Relaxed structures from a DFT study of Cl substituting for Ir at the Σ3 (112)[1-10] symmetric tilt grain boundary in CsCl-type IrAl

They can include metastable forms and reference structures, such as a clean host or a free molecule. Learned potentials proposed many of the starting structures, and made any amorphous part.

A periodic cell (Al80ClIr79), relaxed in r2SCAN with the first 24 atoms held:
160
Lattice="8.4672 5.1851 0 -8.4672 5.1851 0 0 0 24.7844" pbc="T T T"
Ir -2.117 1.778 0
Ir 2.117 1.778 0
Al -6.35 4.373 0
Al -2.117 4.373 0
Al 2.117 4.373 0
Al 6.35 4.373 0
Ir -2.117 6.963 0
Ir 2.117 6.963 0
Al 0 0.901 1.334
Al -4.234 6.087 1.334
Al 0 6.087 1.334
Al 4.234 6.087 1.334
Ir -4.233 3.48 1.367
Ir 0 3.48 1.367
Ir 4.233 3.48 1.367
Ir 0 8.665 1.367
Al 0 0.901 23.45
Ir -4.233 3.48 23.418
Ir 0 3.48 23.418
Ir 4.233 3.48 23.418
Al -4.234 6.087 23.45
Al 0 6.087 23.45
Al 4.234 6.087 23.45
Ir 0 8.665 23.418
Al -2.117 2.595 2.492
Al 2.116 2.593 2.493
Ir -6.352 5.193 2.521
Ir -2.119 5.194 2.522
Ir 2.114 5.193 2.52
Ir 6.349 5.193 2.52
Al -2.119 7.778 2.494
Al 2.114 7.779 2.49
Al -4.237 4.322 3.749
Al -0.003 4.319 3.744
Al 4.23 4.322 3.742
Al -0.006 9.504 3.742
Ir -0.001 1.722 3.77
Ir -4.237 6.909 3.772
Ir -0.007 6.907 3.772
Ir 4.229 6.914 3.765
Ir -2.116 3.44 4.971
Ir 2.116 3.444 4.969
Al -6.351 6.031 4.964
Al -2.126 6.031 4.97
Al 2.113 6.033 4.959
Al 6.344 6.035 4.958
Ir -2.126 8.628 4.971
Ir 2.106 8.623 4.968
Al 0.005 2.566 6.189
Ir -4.24 5.155 6.189
Ir -0.001 5.161 6.185
Ir 4.229 5.172 6.174
Al -0.019 7.748 6.192
Al -4.238 7.757 6.2
Al 4.228 7.757 6.185
Ir -0.013 10.345 6.182
Ir -2.123 1.699 7.404
Ir 2.125 1.691 7.39
Al -6.376 4.281 7.399
Al -2.112 4.292 7.421
Al 2.124 4.291 7.421
Al 6.331 4.291 7.425
Ir -2.14 6.872 7.403
Ir 2.109 6.88 7.404
Al -0.016 0.815 8.623
Ir -4.239 3.422 8.595
Ir 0.023 3.402 8.589
Ir 4.23 3.433 8.63
Al -0.002 5.999 8.637
Al 4.229 6.015 8.634
Ir -0.058 8.57 8.594
Al -4.235 6.044 8.703
Ir -6.393 5.113 9.749
Ir -2.093 5.152 9.826
Al -2.119 2.573 9.882
Al 2.14 2.55 9.881
Ir 2.114 5.148 9.87
Ir 6.351 5.157 9.87
Al -2.195 7.716 9.943
Al 2.108 7.746 9.88
Ir 0.006 1.708 10.999
Al -4.24 4.185 11.005
Al 4.234 4.228 11.047
Al -0.026 4.274 11.036
Ir 4.23 6.849 11.024
Ir 0.008 6.888 11.017
Al -0.003 9.45 11.026
Cl -4.528 6.436 11.653
Ir -2.186 3.465 12.39
Ir 1.952 3.484 12.435
Al -6.627 5.945 12.419
Al -1.963 6.023 12.413
Al 2.109 6.02 12.392
Al 6.364 6.034 12.39
Ir -2.049 8.642 12.416
Ir 2.114 8.616 12.394
Al -0.028 4.344 13.745
Al 4.235 4.345 13.707
Al -0.003 9.507 13.745
Ir -0.029 1.776 13.788
Al -4.232 4.287 13.752
Ir 0.031 6.944 13.787
Ir 4.237 6.907 13.769
Ir -4.161 7.025 13.841
Al -2.13 2.623 14.903
Al 2.119 2.626 14.888
Ir -6.334 5.211 14.912
Ir -2.102 5.199 14.936
Ir 2.123 5.205 14.934
Ir 6.36 5.212 14.934
Al -2.076 7.819 14.914
Al 2.136 7.803 14.901
Al 0.004 0.886 16.151
Ir -4.228 3.481 16.186
Ir 0.006 3.477 16.189
Ir 4.245 3.483 16.184
Al -4.222 6.068 16.155
Al 0.013 6.067 16.156
Al 4.239 6.066 16.151
Ir 0.016 8.668 16.189
Ir 2.125 1.748 17.376
Ir -2.113 1.752 17.386
Al -6.344 4.349 17.37
Al -2.107 4.347 17.372
Al 2.124 4.346 17.365
Al 6.357 4.349 17.368
Ir -2.108 6.936 17.387
Ir 2.125 6.937 17.385
Ir 0.005 0.021 18.598
Al -4.228 2.613 18.602
Al 0.006 2.613 18.597
Al 4.239 2.615 18.594
Ir -4.227 5.205 18.599
Ir 0.008 5.206 18.6
Ir 4.238 5.206 18.597
Al 0.007 7.799 18.601
Ir -2.113 3.48 19.817
Ir 2.121 3.477 19.812
Al -6.346 6.067 19.824
Al -2.112 6.067 19.827
Al 2.122 6.067 19.826
Al 6.354 6.067 19.826
Ir -2.113 8.664 19.816
Ir 2.122 8.664 19.816
Ir 0.003 1.747 21.012
Al -4.231 4.343 21.045
Al 0.003 4.342 21.045
Al 4.236 4.342 21.044
Ir -4.231 6.932 21.011
Ir 0.003 6.932 21.013
Ir 4.237 6.931 21.013
Al 0.003 9.528 21.044
Al -2.115 2.608 22.295
Al 2.118 2.607 22.294
Ir -6.349 5.208 22.264
Ir -2.116 5.208 22.266
Ir 2.118 5.207 22.265
Ir 6.352 5.208 22.265
Al -2.116 7.793 22.294
Al 2.119 7.793 22.294

A periodic cell (Al80ClIr79), relaxed in r2SCAN with the first 24 atoms held:
160
Lattice="8.4672 5.1851 0 -8.4672 5.1851 0 0 0 24.7844" pbc="T T T"
Ir -2.117 1.778 0
Ir 2.117 1.778 0
Al -6.35 4.373 0
Al -2.117 4.373 0
Al 2.117 4.373 0
Al 6.35 4.373 0
Ir -2.117 6.963 0
Ir 2.117 6.963 0
Al 0 0.901 1.334
Al -4.234 6.087 1.334
Al 0 6.087 1.334
Al 4.234 6.087 1.334
Ir -4.233 3.48 1.367
Ir 0 3.48 1.367
Ir 4.233 3.48 1.367
Ir 0 8.665 1.367
Al 0 0.901 23.45
Ir -4.233 3.48 23.418
Ir 0 3.48 23.418
Ir 4.233 3.48 23.418
Al -4.234 6.087 23.45
Al 0 6.087 23.45
Al 4.234 6.087 23.45
Ir 0 8.665 23.418
Al -2.117 2.594 2.489
Al 2.116 2.595 2.486
Ir -6.351 5.194 2.515
Ir -2.117 5.194 2.516
Ir 2.116 5.196 2.515
Ir 6.35 5.196 2.515
Al -2.117 7.779 2.484
Al 2.117 7.779 2.486
Al -4.234 4.32 3.737
Al -0.001 4.32 3.737
Al 4.232 4.322 3.735
Al -0.001 9.508 3.736
Ir 0 1.725 3.767
Ir -4.235 6.907 3.765
Ir 0 6.908 3.765
Ir 4.233 6.91 3.767
Al -2.118 6.029 4.948
Ir -2.117 3.446 4.965
Ir 2.116 3.445 4.959
Al -6.351 6.035 4.953
Al 2.116 6.034 4.953
Al 6.35 6.036 4.954
Ir -2.118 8.628 4.955
Ir 2.115 8.63 4.96
Al 0 2.574 6.185
Ir -4.237 5.16 6.177
Ir 0.002 5.16 6.177
Ir 4.234 5.166 6.172
Al -4.234 7.755 6.173
Al 0 7.755 6.173
Al 4.233 7.758 6.185
Ir -0.001 10.351 6.172
Ir -2.117 1.707 7.388
Ir 2.118 1.702 7.39
Al -6.354 4.291 7.403
Al -2.117 4.291 7.417
Al 2.119 4.291 7.404
Al 6.35 4.289 7.389
Ir -2.117 6.871 7.375
Ir 2.115 6.886 7.39
Al 0.014 0.829 8.616
Ir -4.233 3.419 8.603
Ir -0.001 3.42 8.603
Ir 4.242 3.415 8.571
Al -4.231 6.004 8.617
Al -0.004 6.004 8.618
Al 4.22 6.014 8.617
Ir -0.009 8.598 8.571
Ir -6.348 5.127 9.815
Ir -2.116 5.133 9.845
Ir 2.113 5.129 9.818
Ir 6.352 5.18 9.752
Al -2.118 7.689 9.842
Al 2.101 2.54 9.886
Al -2.118 2.576 9.91
Al 2.13 7.726 9.888
Ir -0.012 1.66 11.018
Al 4.105 4.235 10.965
Ir 4.244 6.844 11.018
Ir -4.247 6.854 10.956
Ir 0.008 6.859 10.96
Al 0.122 9.426 10.964
Al -4.251 4.276 11.06
Al 0.011 4.277 11.06
Cl 6.328 4.136 12.023
Ir 2.174 3.429 12.404
Ir -2.126 3.542 12.397
Al -6.302 6.016 12.398
Al 2.069 6.016 12.397
Al -2.119 6.211 12.388
Ir 2.039 8.613 12.407
Al 6.353 6.295 12.55
Al -4.247 4.328 13.735
Al 0.01 4.328 13.735
Ir 0.008 1.717 13.781
Al 4.205 4.3 13.822
Ir -4.225 6.927 13.811
Ir -0.009 6.928 13.81
Ir 4.227 6.9 13.78
Al 0.026 9.488 13.821
Al -2.117 7.84 14.823
Al -2.116 2.628 14.927
Al 2.124 2.593 14.907
Ir -2.116 5.204 14.933
Al 2.111 7.778 14.907
Ir -6.359 5.173 14.953
Ir 2.126 5.174 14.951
Ir 6.351 5.206 15.029
Al -0.003 0.88 16.175
Ir -4.237 3.47 16.183
Ir 0.004 3.47 16.184
Ir 4.243 3.46 16.224
Al -4.231 6.058 16.154
Al -0.002 6.058 16.153
Al 4.237 6.065 16.175
Ir -0.009 8.644 16.223
Ir 2.117 1.74 17.393
Ir -2.117 1.773 17.431
Al -6.356 4.334 17.376
Al -2.116 4.347 17.369
Al 2.123 4.334 17.376
Al 6.351 4.342 17.402
Ir -2.117 6.922 17.391
Ir 2.118 6.925 17.393
Ir 0.001 0.017 18.616
Al -4.234 2.614 18.606
Al 0 2.614 18.606
Al 4.237 2.603 18.61
Ir -4.239 5.197 18.603
Ir 0.005 5.198 18.604
Ir 4.233 5.203 18.616
Al -0.003 7.788 18.609
Ir -2.117 3.488 19.838
Ir 2.117 3.473 19.823
Al -6.35 6.062 19.831
Al -2.117 6.064 19.824
Al 2.117 6.062 19.831
Al 6.35 6.071 19.838
Ir -2.117 8.66 19.83
Ir 2.116 8.658 19.823
Ir 0.001 1.746 21.02
Al -4.233 4.343 21.048
Al -0.001 4.343 21.048
Al 4.232 4.341 21.05
Ir -4.234 6.929 21.018
Ir 0 6.929 21.018
Ir 4.232 6.932 21.021
Al 0.001 9.527 21.05
Al -2.116 2.61 22.296
Al 2.117 2.606 22.296
Ir -6.35 5.206 22.27
Ir -2.117 5.213 22.274
Ir 2.116 5.206 22.269
Ir 6.35 5.208 22.271
Al -2.117 7.792 22.298
Al 2.117 7.791 22.296

A periodic cell (Al80ClIr79), relaxed in r2SCAN with the first 24 atoms held:
160
Lattice="8.4672 5.1851 0 -8.4672 5.1851 0 0 0 24.7844" pbc="T T T"
Ir -2.117 1.778 0
Ir 2.117 1.778 0
Al -6.35 4.373 0
Al -2.117 4.373 0
Al 2.117 4.373 0
Al 6.35 4.373 0
Ir -2.117 6.963 0
Ir 2.117 6.963 0
Al 0 0.901 1.334
Al -4.234 6.087 1.334
Al 0 6.087 1.334
Al 4.234 6.087 1.334
Ir -4.233 3.48 1.367
Ir 0 3.48 1.367
Ir 4.233 3.48 1.367
Ir 0 8.665 1.367
Al 0 0.901 23.45
Ir -4.233 3.48 23.418
Ir 0 3.48 23.418
Ir 4.233 3.48 23.418
Al -4.234 6.087 23.45
Al 0 6.087 23.45
Al 4.234 6.087 23.45
Ir 0 8.665 23.418
Al -2.12 2.608 2.49
Al 2.111 2.603 2.492
Ir -6.359 5.201 2.52
Ir -2.122 5.215 2.505
Ir 2.114 5.203 2.516
Ir 6.345 5.205 2.518
Al -2.121 7.794 2.504
Al 2.112 7.789 2.493
Al -4.243 4.341 3.738
Al -0.01 4.342 3.738
Al 4.227 4.333 3.743
Ir -0.012 1.74 3.768
Ir -4.251 6.924 3.77
Ir -0.005 6.926 3.772
Ir 4.225 6.926 3.767
Al -0.016 9.52 3.752
Ir -2.128 3.492 4.938
Ir 2.097 3.466 4.962
Al -6.377 6.051 4.967
Al -2.13 6.066 4.957
Al 2.112 6.053 4.959
Al 6.339 6.061 4.963
Ir -2.135 8.652 4.98
Ir 2.104 8.651 4.967
Al -4.237 2.605 6.179
Al -0.027 2.6 6.186
Al 4.202 2.59 6.186
Ir -4.252 5.193 6.181
Ir -0.013 5.196 6.186
Ir 4.223 5.18 6.171
Ir 8.434 5.181 6.189
Al -0.017 7.789 6.196
Ir 2.051 1.709 7.39
Ir -2.132 1.758 7.372
Al -6.373 4.327 7.42
Al -2.129 4.34 7.405
Al 2.101 4.319 7.411
Ir -2.135 6.924 7.395
Ir 2.115 6.911 7.385
Al 6.325 4.377 7.531
Ir 4.191 3.431 8.566
Ir -4.243 3.476 8.593
Ir -0.005 3.476 8.607
Al -4.263 6.052 8.623
Al -0.007 6.064 8.634
Al 4.22 6.056 8.589
Ir -0.012 8.645 8.608
Al -0.102 0.846 8.691
Al 2.117 2.604 9.868
Al -2.09 2.651 9.858
Ir -6.362 5.201 9.859
Ir -2.122 5.208 9.853
Ir 2.111 5.203 9.857
Al -2.121 7.826 9.87
Al 2.08 7.814 9.875
Cl 5.949 5.434 10.534
Ir 0.088 1.789 11.031
Al 4.114 4.19 11.046
Al -4.258 4.332 11.041
Ir -4.223 6.904 11.009
Ir -0.015 6.924 11.024
Ir 4.124 7.039 10.998
Al 0.009 4.338 11.056
Al -0.012 9.51 11.052
Ir -2.115 3.388 12.393
Ir 2.182 3.441 12.447
Al -6.325 6.013 12.395
Al -2.106 5.965 12.395
Al 2.132 6.021 12.398
Ir 2.035 8.629 12.413
Al 6.476 6.005 12.632
Ir -2.072 8.483 12.553
Al -4.233 4.248 13.723
Al 0.034 4.27 13.732
Al 4.289 4.264 13.72
Al 0.018 9.445 13.727
Ir 0.042 1.704 13.782
Ir -4.215 6.856 13.778
Ir 0.046 6.854 13.777
Ir 4.302 6.852 13.754
Al -2.088 2.571 14.912
Al 2.16 2.572 14.903
Ir -6.334 5.149 14.933
Ir -2.094 5.137 14.926
Ir 2.163 5.156 14.934
Al -2.089 7.715 14.94
Al 2.152 7.749 14.88
Ir 6.391 5.123 14.992
Al -4.215 6.013 16.145
Al 0.032 6.012 16.145
Al 4.259 6.019 16.148
Al 0.033 0.83 16.16
Ir -4.212 3.426 16.176
Ir 0.03 3.429 16.181
Ir 4.262 3.425 16.19
Ir 0.029 8.604 16.19
Ir -2.094 1.705 17.387
Ir 2.139 1.707 17.384
Al -6.329 4.302 17.365
Al -2.095 4.299 17.366
Al 2.142 4.305 17.366
Al 6.376 4.29 17.396
Ir -2.096 6.881 17.39
Ir 2.143 6.892 17.381
Al 0.019 2.578 18.597
Ir -4.217 5.167 18.597
Ir 0.019 5.168 18.596
Ir 4.252 5.169 18.602
Al -4.216 7.76 18.599
Al 0.021 7.759 18.597
Al 4.25 7.762 18.595
Ir 0.019 10.354 18.604
Ir -2.103 3.448 19.814
Ir 2.131 3.449 19.814
Al -6.336 6.038 19.826
Al -2.104 6.034 19.829
Al 2.13 6.039 19.823
Al 6.364 6.038 19.828
Ir -2.103 8.631 19.821
Ir 2.13 8.634 19.814
Ir 0.01 1.727 21.013
Al -4.225 4.323 21.042
Al 0.009 4.323 21.043
Al 4.241 4.323 21.044
Ir -4.224 6.911 21.013
Ir 0.01 6.911 21.013
Ir 4.243 6.912 21.012
Al 0.01 9.508 21.045
Al -2.113 2.596 22.294
Al 2.121 2.597 22.294
Ir -6.346 5.196 22.265
Ir -2.112 5.195 22.265
Ir 2.121 5.197 22.264
Ir 6.355 5.196 22.265
Al -2.113 7.779 22.298
Al 2.121 7.781 22.294

A periodic cell (Al80ClIr79), relaxed in r2SCAN with the first 24 atoms held:
160
Lattice="8.4672 5.1851 0 -8.4672 5.1851 0 0 0 24.7844" pbc="T T T"
Ir -2.117 1.778 0
Ir 2.117 1.778 0
Al -6.35 4.373 0
Al -2.117 4.373 0
Al 2.117 4.373 0
Al 6.35 4.373 0
Ir -2.117 6.963 0
Ir 2.117 6.963 0
Al 0 0.901 1.334
Al -4.234 6.087 1.334
Al 0 6.087 1.334
Al 4.234 6.087 1.334
Ir -4.233 3.48 1.367
Ir 0 3.48 1.367
Ir 4.233 3.48 1.367
Ir 0 8.665 1.367
Al 0 0.901 23.45
Ir -4.233 3.48 23.418
Ir 0 3.48 23.418
Ir 4.233 3.48 23.418
Al -4.234 6.087 23.45
Al 0 6.087 23.45
Al 4.234 6.087 23.45
Ir 0 8.665 23.418
Al -2.114 2.593 2.49
Al 2.119 2.592 2.494
Ir -6.349 5.193 2.522
Ir -2.116 5.193 2.521
Ir 2.117 5.193 2.52
Ir 6.352 5.193 2.519
Al -2.117 7.778 2.493
Al 2.117 7.78 2.492
Al -4.232 4.322 3.749
Al 0.004 4.318 3.743
Al 4.235 4.322 3.741
Al 0.001 9.504 3.744
Ir 0.006 1.721 3.771
Ir -4.232 6.909 3.772
Ir 0 6.907 3.771
Ir 4.236 6.914 3.764
Ir -2.107 3.438 4.967
Ir 2.124 3.442 4.971
Al -6.343 6.031 4.97
Al -2.117 6.03 4.964
Al 2.122 6.034 4.959
Al 6.353 6.033 4.958
Ir -2.117 8.629 4.968
Ir 2.114 8.625 4.972
Al 0.018 2.563 6.192
Ir -4.228 5.155 6.189
Ir 0.012 5.159 6.182
Ir 4.237 5.172 6.174
Al -4.23 7.757 6.2
Al -0.006 7.75 6.189
Al 4.238 7.757 6.185
Ir 0 10.346 6.185
Ir -2.11 1.695 7.403
Ir 2.14 1.687 7.403
Al -6.356 4.293 7.42
Al -2.092 4.279 7.399
Al 2.136 4.29 7.425
Al 6.343 4.291 7.421
Ir -2.125 6.875 7.39
Ir 2.121 6.883 7.404
Al 0.002 0.815 8.636
Ir -4.231 3.421 8.595
Ir 0.057 3.385 8.594
Ir 4.238 3.432 8.63
Al 0.016 5.997 8.624
Al 4.238 6.014 8.634
Ir -0.025 8.586 8.589
Al -4.233 6.043 8.703
Ir -6.377 5.15 9.825
Ir -2.077 5.112 9.751
Al 2.192 2.529 9.942
Al -2.11 2.561 9.879
Ir 6.354 5.149 9.869
Ir 2.117 5.155 9.871
Al -2.143 7.734 9.882
Al 2.117 7.756 9.883
Ir -0.011 1.704 11.018
Al -4.233 4.183 11.006
Al 4.232 4.226 11.048
Al 0 4.266 11.025
Ir 4.236 6.846 11.024
Ir -0.009 6.891 10.998
Al 0.022 9.457 11.036
Cl -3.95 6.434 11.653
Ir -2.131 3.43 12.392
Ir 2.035 3.452 12.419
Al -1.846 5.947 12.417
Al -6.508 6.021 12.413
Al 2.101 6.032 12.389
Al 6.356 6.021 12.393
Ir 2.171 8.65 12.391
Ir -1.964 8.671 12.433
Al -0.001 4.322 13.745
Al 4.233 4.346 13.706
Al 0.024 9.53 13.745
Ir -0.032 1.76 13.788
Al -4.239 4.287 13.751
Ir 4.23 6.907 13.769
Ir -4.306 7.027 13.841
Ir 0.028 6.961 13.786
Al -2.137 2.619 14.902
Al 2.076 2.634 14.915
Ir -6.366 5.198 14.935
Ir -2.134 5.212 14.912
Ir 2.107 5.212 14.932
Ir 6.344 5.205 14.936
Al -2.118 7.812 14.888
Al 2.13 7.808 14.902
Al -0.004 6.072 16.149
Al -0.012 0.882 16.156
Ir -4.239 3.481 16.186
Ir -0.017 3.483 16.189
Ir 4.222 3.484 16.184
Al -4.245 6.068 16.155
Al 4.229 6.067 16.151
Ir -0.007 8.662 16.189
Ir -2.125 1.753 17.386
Ir 2.107 1.752 17.386
Al -6.361 4.347 17.371
Al -2.124 4.349 17.37
Al 2.11 4.35 17.367
Al 6.343 4.346 17.365
Ir -2.125 6.933 17.376
Ir 2.113 6.937 17.385
Ir -0.008 0.021 18.6
Al -4.239 2.613 18.601
Al -0.007 2.614 18.601
Al 4.228 2.615 18.594
Ir -4.24 5.206 18.598
Ir -0.006 5.207 18.598
Ir 4.229 5.206 18.598
Al -0.006 7.798 18.597
Ir -2.122 3.48 19.817
Ir 2.112 3.479 19.815
Al -6.356 6.067 19.827
Al -2.121 6.067 19.824
Al 2.113 6.067 19.826
Al 6.345 6.067 19.826
Ir -2.122 8.662 19.813
Ir 2.112 8.664 19.816
Ir -0.004 1.747 21.013
Al -4.237 4.343 21.045
Al -0.004 4.343 21.044
Al 4.23 4.343 21.044
Ir -4.237 6.932 21.011
Ir -0.004 6.932 21.012
Ir 4.231 6.931 21.013
Al -0.004 9.527 21.044
Al -2.118 2.608 22.295
Al 2.115 2.608 22.294
Ir -6.352 5.208 22.265
Ir -2.119 5.208 22.265
Ir 2.115 5.208 22.265
Ir 6.349 5.207 22.265
Al -2.119 7.792 22.294
Al 2.116 7.793 22.294

A slab (Al80ClIr79), relaxed in r2SCAN with the first 24 atoms held:
160
Lattice="8.4672 5.1851 0 -8.4672 5.1851 0 0 0 36.31" pbc="T T F"
Al -0.002 0.932 17.431
Ir -4.236 3.514 17.407
Ir -0.002 3.514 17.407
Ir 4.231 3.514 17.407
Al -4.236 6.117 17.431
Al -0.002 6.117 17.431
Al 4.231 6.117 17.431
Ir -0.002 8.699 17.407
Ir -2.119 1.817 18.763
Ir 2.114 1.817 18.763
Al -6.353 4.407 18.77
Al -2.119 4.407 18.77
Al 2.114 4.407 18.77
Al 6.348 4.407 18.77
Ir -2.119 7.002 18.763
Ir 2.114 7.002 18.763
Al -0.002 0.924 20.101
Ir -4.236 3.503 20.126
Ir -0.002 3.503 20.126
Ir 4.231 3.503 20.126
Al -4.236 6.109 20.101
Al -0.002 6.109 20.101
Al 4.231 6.109 20.101
Ir -0.002 8.688 20.126
Al -6.35 5.965 6.5
Al -2.117 5.965 6.5
Al 2.117 5.965 6.5
Al 6.35 5.965 6.5
Ir -2.118 3.369 6.652
Ir 2.115 3.369 6.652
Ir -2.118 8.554 6.652
Ir 2.115 8.554 6.652
Al -4.237 4.298 7.506
Al -0.003 4.298 7.506
Al 4.231 4.298 7.506
Al -0.003 9.483 7.506
Ir -0.001 1.657 7.676
Ir -4.234 6.842 7.676
Ir 0 6.842 7.676
Ir 4.233 6.842 7.676
Al -2.12 2.574 8.923
Al 2.113 2.574 8.923
Al -2.12 7.76 8.923
Al 2.113 7.76 8.923
Ir -6.355 5.171 8.963
Ir -2.121 5.171 8.963
Ir 2.112 5.171 8.963
Ir 6.346 5.171 8.963
Al -0.004 0.876 10.071
Al -4.238 6.061 10.071
Al -0.004 6.061 10.071
Al 4.23 6.061 10.071
Ir -4.238 3.474 10.155
Ir -0.005 3.474 10.155
Ir 4.229 3.474 10.155
Ir -0.005 8.659 10.155
Al -6.354 4.332 11.349
Al -2.12 4.332 11.349
Al 2.113 4.332 11.349
Al 6.347 4.332 11.349
Ir -2.121 1.737 11.372
Ir 2.112 1.737 11.372
Ir -2.121 6.922 11.372
Ir 2.112 6.922 11.372
Ir -0.005 0.03 12.587
Al -4.237 2.619 12.553
Al -0.004 2.619 12.553
Al 4.23 2.619 12.553
Ir -4.238 5.215 12.587
Ir -0.005 5.215 12.587
Ir 4.229 5.215 12.586
Al -0.004 7.804 12.553
Ir -2.121 3.487 13.798
Ir 2.113 3.487 13.797
Al -6.354 6.077 13.802
Al -2.12 6.077 13.803
Al 2.113 6.077 13.802
Al 6.347 6.077 13.803
Ir -2.121 8.672 13.798
Ir 2.113 8.672 13.797
Ir -0.004 1.77 14.999
Al -4.237 4.362 15.018
Al -0.004 4.363 15.018
Al 4.23 4.363 15.017
Ir -4.237 6.955 14.999
Ir -0.003 6.955 14.999
Ir 4.23 6.955 14.999
Al -0.003 9.548 15.018
Ir -6.353 5.231 16.247
Ir -2.12 5.23 16.248
Ir 2.114 5.23 16.248
Ir 6.348 5.231 16.248
Al -2.12 2.633 16.272
Al 2.114 2.632 16.272
Al -2.119 7.818 16.272
Al 2.115 7.818 16.272
Al -2.119 2.625 21.268
Al 2.116 2.624 21.272
Ir -6.352 5.225 21.279
Ir -2.121 5.226 21.277
Ir 2.114 5.225 21.279
Ir 6.347 5.224 21.279
Al -2.121 7.809 21.272
Al 2.114 7.81 21.268
Ir -0.001 1.751 22.532
Al -0.002 4.346 22.512
Al 4.23 4.349 22.515
Al -4.237 4.354 22.524
Ir -4.237 6.942 22.538
Ir -0.007 6.936 22.532
Ir 4.23 6.941 22.525
Al -0.005 9.531 22.512
Ir -2.118 3.481 23.717
Ir 2.116 3.481 23.73
Al -2.126 6.064 23.75
Al 2.114 6.066 23.745
Al 6.347 6.066 23.745
Ir -2.126 8.666 23.731
Ir 2.109 8.665 23.719
Al -6.349 6.064 23.75
Ir -0.006 5.181 24.938
Ir 4.229 5.188 24.943
Ir -0.004 10.366 24.938
Al -4.237 2.602 24.953
Al 0.005 2.589 24.965
Al 4.229 2.603 24.999
Ir -4.238 5.192 24.954
Al -0.012 7.774 24.965
Ir -2.124 1.735 26.151
Ir 2.126 1.726 26.16
Al -6.353 4.321 26.224
Al -2.123 4.321 26.224
Al 2.131 4.319 26.244
Al 6.328 4.319 26.244
Ir -2.135 6.911 26.159
Ir 2.116 6.92 26.151
Ir -4.238 3.443 27.321
Ir 0.005 3.427 27.334
Ir -0.014 8.612 27.334
Al -0.023 0.83 27.367
Ir 4.229 3.388 27.445
Al 0.015 6.015 27.367
Al 4.23 6.024 27.401
Al -4.236 6.06 27.582
Ir -6.35 5.116 28.607
Ir -2.122 5.117 28.607
Ir 2.125 5.071 28.647
Ir 6.337 5.066 28.646
Al -2.105 2.547 28.773
Al 2.151 2.507 28.761
Al -2.16 7.689 28.76
Al 2.099 7.734 28.774
Ir 0.011 1.616 29.631
Ir -0.016 6.8 29.631
Al -4.235 4.303 29.718
Ir 4.232 6.907 29.651
Al 0.017 4.206 29.812
Al -0.021 9.391 29.811
Al 4.231 4.389 29.907
Cl 4.23 3.075 31.598
